Relaxed surfaces of Pt4AgAu (P3m1)

Miller indices refer to the conventional cell with roughly a = 5.6 Å, c = 14.0 Å. A slab's termination, or an adsorbate's site, needn't be the most stable one. Unless it was free, the lattice is the bulk crystal's, which may come from another functional.

A (0001) slab (4 Ag, 4 Au and 16 Pt atoms), relaxed in RPBE with the first 8 atoms held:
24
Lattice="5.7028 0 0 -2.8514 4.9387 0 0 0 26.1716" pbc="T T F"
Pt 0 3.292 11.839
Pt 1.424 0.822 11.917
Pt 4.279 0.822 11.917
Pt 2.851 3.295 11.917
Pt 0 0 14.201
Pt -1.422 2.471 14.185
Pt 1.422 2.471 14.185
Pt 0 4.935 14.185
Ag 2.851 0.005 7.14
Ag 1.43 2.467 7.14
Ag 4.272 2.467 7.14
Pt 0 0 7.391
Pt 2.851 1.646 9.611
Pt 0 1.656 9.594
Pt -1.418 4.111 9.594
Pt 1.418 4.111 9.594
Pt 0 1.635 16.463
Pt -1.436 4.121 16.463
Pt 1.436 4.121 16.463
Ag 2.851 1.646 16.573
Au 0 3.292 18.842
Au 1.421 0.82 18.978
Au 4.282 0.82 18.978
Au 2.851 3.298 18.978

A (0001) slab with C added as an adsorbate (4 Ag, 4 Au, 1 C and 16 Pt atoms), relaxed in RPBE with the first 16 atoms held:
25
Lattice="5.7028 0 0 -2.8514 4.9387 0 0 0 26.1716" pbc="T T F"
Au 1.421 0.82 5.943
Au 4.282 0.82 5.943
Au 2.851 3.298 5.943
Au 0 3.292 6.08
Ag 2.851 1.646 8.349
Pt 0 1.635 8.459
Pt -1.436 4.121 8.459
Pt 1.436 4.121 8.459
Pt 0 0 10.721
Pt -1.422 2.471 10.737
Pt 1.422 2.471 10.737
Pt 0 4.935 10.737
Pt 1.424 0.822 13.005
Pt 4.279 0.822 13.005
Pt 2.851 3.295 13.005
Pt 0 3.292 13.083
Pt -0.008 1.649 15.346
Pt 2.833 1.636 15.341
Pt -1.427 4.108 15.346
Pt 1.415 4.109 15.318
Pt 0.094 0.055 17.575
Ag -1.404 2.482 17.766
Ag 2.858 0.015 17.892
Ag 1.442 2.468 17.892
C 1.891 4.384 18.898

A (0001) slab with C added as an adsorbate (4 Ag, 4 Au, 1 C and 16 Pt atoms), relaxed in RPBE with the first 16 atoms held:
25
Lattice="5.7028 0 0 -2.8514 4.9387 0 0 0 26.1716" pbc="T T F"
Au 1.421 0.82 5.943
Au 4.282 0.82 5.943
Au 2.851 3.298 5.943
Au 0 3.292 6.08
Ag 2.851 1.646 8.349
Pt 0 1.635 8.459
Pt -1.436 4.121 8.459
Pt 1.436 4.121 8.459
Pt 0 0 10.721
Pt -1.422 2.471 10.737
Pt 1.422 2.471 10.737
Pt 0 4.935 10.737
Pt 1.424 0.822 13.005
Pt 4.279 0.822 13.005
Pt 2.851 3.295 13.005
Pt 0 3.292 13.083
Pt 0.05 1.675 15.334
Pt 2.897 1.673 15.32
Pt -1.375 4.145 15.334
Pt 1.47 4.141 15.381
Pt 0.221 0.128 17.603
Ag -1.2 2.6 17.777
Ag 3.123 0.135 17.891
Ag 1.678 2.637 17.891
C 1.265 0.73 18.941

A (0001) slab with C added as an adsorbate (4 Ag, 4 Au, 1 C and 16 Pt atoms), relaxed in RPBE with the first 16 atoms held:
25
Lattice="5.7028 0 0 -2.8514 4.9387 0 0 0 26.1716" pbc="T T F"
Au 1.421 0.82 5.943
Au 4.282 0.82 5.943
Au 2.851 3.298 5.943
Au 0 3.292 6.08
Ag 2.851 1.646 8.349
Pt 0 1.635 8.459
Pt -1.436 4.121 8.459
Pt 1.436 4.121 8.459
Pt 0 0 10.721
Pt -1.422 2.471 10.737
Pt 1.422 2.471 10.737
Pt 0 4.935 10.737
Pt 1.424 0.822 13.005
Pt 4.279 0.822 13.005
Pt 2.851 3.295 13.005
Pt 0 3.292 13.083
Pt 2.851 1.646 15.296
Pt 0 1.636 15.361
Pt -1.435 4.121 15.361
Pt 1.435 4.121 15.361
Pt 0 0 17.672
Ag 2.851 0.004 17.764
Ag 1.429 2.467 17.764
Ag 4.273 2.467 17.764
C 0 0 19.43

A (0001) slab with CH3 added as an adsorbate (4 Ag, 4 Au, 1 C, 3 H and 16 Pt atoms), relaxed in RPBE with the first 16 atoms held:
28
Lattice="5.7028 0 0 -2.8514 4.9387 0 0 0 26.1716" pbc="T T F"
Au 1.421 0.82 5.943
Au 4.282 0.82 5.943
Au 2.851 3.298 5.943
Au 0 3.292 6.08
Ag 2.851 1.646 8.349
Pt 0 1.635 8.459
Pt -1.436 4.121 8.459
Pt 1.436 4.121 8.459
Pt 0 0 10.721
Pt -1.422 2.471 10.737
Pt 1.422 2.471 10.737
Pt 0 4.935 10.737
Pt 1.424 0.822 13.005
Pt 4.279 0.822 13.005
Pt 2.851 3.295 13.005
Pt 0 3.292 13.083
Pt 0 1.63 15.343
Pt 2.851 1.646 15.295
Pt -1.439 4.124 15.343
Pt 1.44 4.124 15.343
Pt 0 0 17.744
Ag 2.851 0.006 17.727
Ag 1.431 2.467 17.727
Ag 4.273 2.466 17.727
C 0 0 19.85
H 0.123 1.022 20.232
H -2.028 4.321 20.232
H 1.904 4.534 20.232

A (0001) slab with CH3 added as an adsorbate (4 Ag, 4 Au, 1 C, 3 H and 16 Pt atoms), relaxed in RPBE with the first 16 atoms held:
28
Lattice="5.7028 0 0 -2.8514 4.9387 0 0 0 26.1716" pbc="T T F"
Ag 2.851 0.005 5.89
Ag 1.43 2.467 5.89
Ag 4.272 2.467 5.89
Pt 0 0 6.141
Pt 0 1.656 8.344
Pt -1.418 4.111 8.344
Pt 1.418 4.111 8.344
Pt 2.851 1.646 8.361
Pt 0 3.292 10.589
Pt 1.424 0.822 10.667
Pt 4.279 0.822 10.667
Pt 2.851 3.295 10.667
Pt -1.422 2.471 12.935
Pt 1.422 2.471 12.935
Pt 0 4.935 12.935
Pt 0 0 12.951
Pt -0.016 1.625 15.214
Pt -1.435 4.122 15.206
Pt 1.438 4.141 15.209
Ag 2.865 1.64 15.339
Au -0.003 3.304 17.553
Au 1.408 0.833 17.666
Au 2.842 3.319 17.662
Au 4.271 0.838 18.018
C 4.168 0.887 20.149
H -0.573 1.272 20.501
H 3.347 1.54 20.456
H 1.152 4.8 20.489
